Relaxed crystal structures

CsAu2F7 (C2/c), relaxed in r2SCAN:
{"group": "C2/c", "cell": {"a": 11.447, "b": 10.787, "c": 7.476, "beta": 125.11}, "sites": [["Cs", "4e", 0, 0.1929, 0.25], ["Au", "8f", 0.1867, 0.3997, 0.8533], ["F", "4e", 0, 0.681, 0.25], ["F", "8f", 0.1323, 0.0332, 0.0486], ["F", "8f", 0.1418, 0.4531, 0.4479], ["F", "8f", 0.2329, 0.2507, 0.7627]]}

CsYbF3 (Pm-3m), relaxed in r2SCAN:
{"group": "Pm-3m", "cell": {"a": 4.591}, "sites": [["Yb", "1a", 0, 0, 0], ["Cs", "1b", 0.5, 0.5, 0.5], ["F", "3d", 0.5, 0, 0]]}

CsTl4F5 (R-3m), relaxed in r2SCAN:
{"group": "R-3m", "cell": {"a": 4.011, "c": 48.624}, "sites": [["Cs", "3a", 0, 0, 0], ["Tl", "6c", 0, 0, 0.1987], ["Tl", "6c", 0, 0, 0.4037], ["F", "3b", 0, 0, 0.5], ["F", "6c", 0, 0, 0.1025], ["F", "6c", 0, 0, 0.2956]]}

CsTl3F4 (R3m), relaxed in r2SCAN:
{"group": "R3m", "cell": {"a": 8.179, "c": 10.171}, "sites": [["Cs", "3a", 0, 0, 0], ["Tl", "9b", 0.1584, 0.8416, 0.348], ["F", "3a", 0, 0, 0.4588], ["F", "9b", 0.1961, 0.8039, 0.8903]]}

Cs2Tl7F9 (P3), relaxed in r2SCAN:
{"group": "P3", "cell": {"a": 7.048, "c": 9.962}, "sites": [["Tl", "1a", 0, 0, 0.012], ["F", "3d", 0.2956, 0.0486, 0.1636], ["Tl", "3d", 0.6718, 0.0025, 0.3441], ["F", "1a", 0, 0, 0.4415], ["F", "1b", "1/3", "2/3", 0.5638], ["Tl", "3d", 0.666, 0.7015, 0.6775], ["F", "3d", 0.0456, 0.6331, 0.8172], ["Cs", "1b", "1/3", "2/3", 0.0363], ["Cs", "1c", "2/3", "1/3", 0.9854], ["F", "1c", "2/3", "1/3", 0.4427]]}

CsTl3F4 (P63mc), relaxed in r2SCAN:
{"group": "P6_3mc", "cell": {"a": 8.237, "c": 7.244}, "sites": [["Cs", "2b", "1/3", "2/3", 0], ["Tl", "6c", 0.1781, 0.8219, 0.4823], ["F", "2b", "1/3", "2/3", 0.6066], ["F", "6c", 0.4717, 0.5283, 0.3116]]}

CsTl2F3 (P31), relaxed in r2SCAN:
{"group": "P3_1", "cell": {"a": 7.083, "c": 10.174}, "sites": [["Cs", "3a", 0.2572, 0.4451, 0.017], ["Tl", "3a", 0.9151, 0.7896, 0.0144], ["Tl", "3a", 0.5863, 0.1206, 0.9959], ["F", "3a", 0.8468, 0.0604, 0.1221], ["F", "3a", 0.6544, 0.5421, 0.1773], ["F", "3a", 0.1678, 0.7454, 0.1938]]}

TlAuF4 (P31), relaxed in r2SCAN:
{"group": "P3_1", "cell": {"a": 6.898, "c": 8.112}, "sites": [["Au", "3a", 0.0185, 0.3054, 0], ["Tl", "3a", -0.0089, 0.355, 0.5095], ["F", "3a", 0.1412, 0.5048, 0.187], ["F", "3a", 0.9084, 0.1075, 0.8112], ["F", "3a", 0.2862, 0.2799, 0.9929], ["F", "3a", 0.7521, 0.3285, 0.0047]]}

CsTl2F3 (P31), relaxed in r2SCAN:
{"group": "P3_1", "cell": {"a": 8.402, "c": 7.612}, "sites": [["Cs", "3a", 0.2376, 0.4212, 0.017], ["Tl", "3a", 0.8133, 0.8209, -0.1334], ["Tl", "3a", 0.6568, 0.1605, 0.9106], ["F", "3a", 0.8379, 0.0594, 0.0671], ["F", "3a", 0.6444, 0.5895, 0.0918], ["F", "3a", 0.1405, 0.7033, 0.1011]]}

Cs2Tl7F9 (R3), relaxed in r2SCAN:
{"group": "R3", "cell": {"a": 7.156, "c": 28.917}, "sites": [["Tl", "3a", 0, 0, 0.004], ["F", "9b", 0.2568, 0.0017, 0.0582], ["Tl", "9b", 0.6794, -0.0153, 0.1208], ["F", "3a", 0, 0, 0.1612], ["F", "3a", 0, 0, 0.7955], ["F", "3a", 0, 0, 0.5248], ["Tl", "9b", 0.9534, 0.284, 0.8965], ["F", "9b", 0.4234, 0.3903, 0.9422], ["Cs", "3a", 0, 0, 0.6855], ["Cs", "3a", 0, 0, 0.3371]]}
